Relaxed structures: I41md TaAs(103) on Fm-3m YSe(100)

5 cells of TaAs(103) on 8 of YSe(100), with [3-1-1] along [011]; the film is strained by +2.0% and −3.4% in the plane and +0.8% along its normal. The learned potential PET-MAD placed the film on the substrate, for up to three pairs of terminations. DFT then relaxed up to 6 Å on each side of the interface, with the rest of the substrate held and the rest of the film rigid, and the same atoms of each slab alone.

The interface (50 As, 40 Se, 50 Ta and 40 Y atoms), relaxed in r2SCAN+rVV10:
180
Lattice="-8.1197 0 0 -4.0599 -16.2395 0 0 0 40.32" pbc="T T F"
Se -10.15 -14.212 7.169
Se -6.09 -14.212 7.169
Se -10.15 -10.152 7.169
Se -6.09 -10.152 7.169
Se -6.09 -6.092 7.169
Se -2.03 -6.092 7.169
Se -6.09 -2.032 7.169
Se -2.03 -2.032 7.169
Y -8.12 -12.183 7.566
Y -4.06 -12.183 7.566
Y -8.12 -8.123 7.566
Y -4.06 -8.123 7.566
Y -8.12 -4.063 7.566
Y -4.06 -4.063 7.566
Y -4.06 -0.003 7.566
Y 0 -0.003 7.566
Y -10.149 -14.216 10.143
Y -6.09 -14.216 10.143
Y -10.149 -10.156 10.143
Y -6.09 -10.156 10.143
Y -6.09 -6.096 10.143
Y -2.03 -6.096 10.143
Y -6.09 -2.036 10.143
Y -2.03 -2.036 10.143
Se -8.121 -12.184 10.289
Se -4.061 -12.184 10.289
Se -8.121 -8.124 10.289
Se -4.061 -8.124 10.289
Se -8.121 -4.064 10.289
Se -4.061 -4.064 10.289
Se -4.061 -0.005 10.289
Se -0.001 -0.005 10.289
Se -10.15 -14.21 13.08
Se -6.09 -14.21 13.08
Y -8.12 -12.18 13.08
Y -4.06 -12.18 13.08
Se -10.15 -10.15 13.08
Se -6.09 -10.15 13.08
Y -8.12 -8.12 13.08
Y -4.06 -8.12 13.08
Se -6.09 -6.09 13.08
Se -2.03 -6.09 13.08
Y -8.12 -4.06 13.08
Y -4.06 -4.06 13.08
Se -6.09 -2.03 13.08
Se -2.03 -2.03 13.08
Y -4.06 0 13.08
Y 0 0 13.08
Y -10.166 -14.21 15.888
Y -10.186 -10.147 15.948
Y -6.09 -6.092 15.934
Y -2.06 -6.11 15.941
Y -6.084 -2.053 15.941
Y -6.105 -14.219 15.96
Se -8.128 -12.166 16.013
Se -4.087 -12.185 16.016
Y -6.099 -10.143 15.952
Se -4.081 -8.129 15.977
Se -4.067 -4.071 15.99
Y -2.049 -2.051 16.015
Se -4.07 -0.003 16
Se -8.133 -8.119 16.066
Se -8.14 -4.073 16.084
Se -0.015 -0.02 16.066
Se -10.107 -14.082 18.623
Se -10.229 -10.105 18.742
Se -6 -6.125 18.729
Se -5.945 -2.048 18.731
Se -6.114 -14.223 18.787
Se -6.125 -10.155 18.801
Se -2.179 -6.152 18.765
Se -2.106 -2.015 18.857
Y -12.099 -16.182 19.252
Y -8.166 -7.958 19.261
Y -8.089 -4.047 19.298
Y -8.068 -12.174 19.605
Y -4.031 -12.172 19.622
Y -8.26 -16.136 19.696
Y -4.009 -4.291 19.869
Y -4.26 -8.236 19.989
As -10.49 -15.526 21.547
As -8.134 -5.765 21.538
As -9.891 -12.233 21.662
As -8.924 -8.971 21.714
As -7.502 -2.459 21.668
As -6.394 -12.946 22.071
As -4.77 -6.378 22.116
As -7.201 -16.22 22.238
As -5.588 -9.736 22.203
As -4.008 -3.109 22.29
Ta -2.999 -10.146 22.443
Ta -2.192 -6.938 22.402
Ta -1.452 -3.762 22.437
Ta -3.833 -13.57 22.472
Ta -0.538 -0.365 22.475
Ta -8.662 -14.16 22.905
Ta -6.987 -7.684 22.934
Ta -6.267 -4.387 22.908
Ta -7.863 -10.94 22.978
Ta -5.487 -1.165 23.031
As -3.93 -11.717 24.259
As -3.109 -8.432 24.294
As -2.308 -5.227 24.302
As -1.506 -1.97 24.287
As -4.783 -14.95 24.37
Ta -6.195 -12.887 24.803
Ta -5.352 -9.66 24.841
Ta -4.564 -6.405 24.822
Ta -7.013 -16.166 24.862
As -9.547 -15.658 24.886
As -8.745 -12.453 24.875
As -7.907 -9.192 24.88
As -7.112 -5.944 24.854
Ta -3.747 -3.178 24.871
As -6.313 -2.729 24.895
Ta -10.17 -10.414 25.542
Ta -7.724 -0.678 25.549
Ta -10.985 -13.657 25.561
Ta -9.347 -7.17 25.556
Ta -8.559 -3.93 25.553
As -6.989 -14.452 26.836
As -6.177 -11.204 26.836
As -5.365 -7.956 26.836
As -4.553 -4.708 26.836
As -3.741 -1.46 26.836
Ta -9.242 -15.667 27.475
As -11.818 -15.193 27.483
Ta -8.43 -12.419 27.475
As -11.006 -11.945 27.483
Ta -7.618 -9.171 27.475
As -10.194 -8.697 27.483
Ta -6.806 -5.923 27.475
As -9.382 -5.45 27.483
Ta -5.994 -2.675 27.475
As -8.57 -2.202 27.483
Ta -5.129 -13.161 28.137
Ta -4.317 -9.913 28.137
Ta -3.505 -6.665 28.137
Ta -2.693 -3.417 28.137
Ta -1.881 -0.169 28.137
As -9.226 -13.966 29.444
As -8.414 -10.718 29.444
As -7.601 -7.47 29.444
As -6.79 -4.222 29.444
As -5.978 -0.975 29.444
As -6.02 -14.677 30.022
As -5.208 -11.429 30.022
As -4.396 -8.181 30.022
As -3.584 -4.933 30.022
As -2.772 -1.685 30.022
Ta -11.511 -15.168 30.103
Ta -10.699 -11.92 30.103
Ta -9.887 -8.672 30.103
Ta -9.075 -5.424 30.103
Ta -8.263 -2.176 30.103
Ta -8.297 -15.901 30.968
Ta -7.485 -12.653 30.968
Ta -6.673 -9.405 30.968
Ta -5.861 -6.157 30.968
Ta -5.049 -2.91 30.968
As -3.538 -13.422 32.091
As -2.726 -10.174 32.091
As -1.914 -6.926 32.091
As -1.102 -3.679 32.091
As -0.29 -0.431 32.091
Ta -5.753 -14.625 32.47
Ta -4.941 -11.377 32.47
Ta -4.13 -8.129 32.47
Ta -3.317 -4.881 32.47
Ta -2.505 -1.633 32.47
Ta -10.355 -15.446 32.781
Ta -9.543 -12.198 32.781
Ta -8.731 -8.95 32.781
Ta -7.919 -5.702 32.781
Ta -7.107 -2.455 32.781
As -8.111 -14.27 33.184
As -7.299 -11.022 33.184
As -6.487 -7.774 33.184
As -5.675 -4.526 33.184
As -4.863 -1.278 33.184

The strained slab of I41md TaAs(103) alone (50 As and 50 Ta atoms), relaxed in r2SCAN+rVV10:
100
Lattice="-8.1197 0 0 -4.0599 -16.2395 0 0 0 25.6" pbc="T T F"
As -10.711 -15.452 6.994
As -9.899 -12.204 6.994
As -9.087 -8.956 6.994
As -8.275 -5.708 6.994
As -7.463 -2.461 6.994
As -7.249 -16.218 7.594
As -6.437 -12.97 7.594
As -5.625 -9.722 7.594
As -4.813 -6.474 7.594
As -4.001 -3.226 7.594
Ta -3.864 -13.442 7.88
Ta -3.051 -10.194 7.88
Ta -2.239 -6.947 7.88
Ta -1.428 -3.699 7.88
Ta -0.616 -0.451 7.88
Ta -8.724 -14.179 8.302
Ta -7.912 -10.931 8.302
Ta -7.1 -7.683 8.302
Ta -6.288 -4.435 8.302
Ta -5.476 -1.188 8.302
As -4.793 -14.949 9.717
As -3.981 -11.701 9.717
As -3.169 -8.453 9.717
As -2.357 -5.205 9.717
As -1.545 -1.957 9.717
Ta -7.047 -16.157 10.245
Ta -6.235 -12.909 10.245
Ta -5.423 -9.661 10.245
Ta -4.611 -6.413 10.245
Ta -3.799 -3.165 10.245
As -9.59 -15.697 10.252
As -8.778 -12.45 10.252
As -7.966 -9.202 10.252
As -7.154 -5.954 10.252
As -6.342 -2.706 10.252
Ta -11.019 -13.668 10.941
Ta -10.207 -10.42 10.941
Ta -9.395 -7.172 10.941
Ta -8.583 -3.924 10.941
Ta -7.771 -0.676 10.941
As -7.024 -14.455 12.227
As -6.212 -11.207 12.227
As -5.4 -7.959 12.227
As -4.588 -4.711 12.227
As -3.776 -1.463 12.227
Ta -9.276 -15.669 12.866
As -11.852 -15.196 12.874
Ta -8.464 -12.421 12.866
As -11.04 -11.948 12.874
Ta -7.652 -9.174 12.866
As -10.228 -8.7 12.874
Ta -6.84 -5.926 12.866
As -9.416 -5.452 12.874
Ta -6.028 -2.678 12.866
As -8.604 -2.204 12.874
Ta -5.163 -13.164 13.528
Ta -4.351 -9.916 13.528
Ta -3.539 -6.668 13.528
Ta -2.728 -3.42 13.528
Ta -1.915 -0.172 13.528
As -9.26 -13.969 14.835
As -8.448 -10.721 14.835
As -7.636 -7.473 14.835
As -6.824 -4.225 14.835
As -6.012 -0.977 14.835
As -6.054 -14.679 15.412
As -5.242 -11.431 15.412
As -4.431 -8.183 15.412
As -3.619 -4.936 15.412
As -2.807 -1.688 15.412
Ta -11.545 -15.171 15.494
Ta -10.733 -11.923 15.494
Ta -9.921 -8.675 15.494
Ta -9.109 -5.427 15.494
Ta -8.297 -2.179 15.494
Ta -8.331 -15.904 16.359
Ta -7.519 -12.656 16.359
Ta -6.707 -9.408 16.359
Ta -5.895 -6.16 16.359
Ta -5.083 -2.912 16.359
As -3.573 -13.425 17.482
As -2.761 -10.177 17.482
As -1.949 -6.929 17.482
As -1.137 -3.681 17.482
As -0.325 -0.433 17.482
Ta -5.788 -14.627 17.861
Ta -4.976 -11.379 17.861
Ta -4.164 -8.132 17.861
Ta -3.352 -4.884 17.861
Ta -2.54 -1.636 17.861
Ta -10.39 -15.449 18.172
Ta -9.578 -12.201 18.172
Ta -8.766 -8.953 18.172
Ta -7.954 -5.705 18.172
Ta -7.142 -2.457 18.172
As -8.145 -14.272 18.575
As -7.333 -11.024 18.575
As -6.521 -7.776 18.575
As -5.709 -4.528 18.575
As -4.897 -1.28 18.575
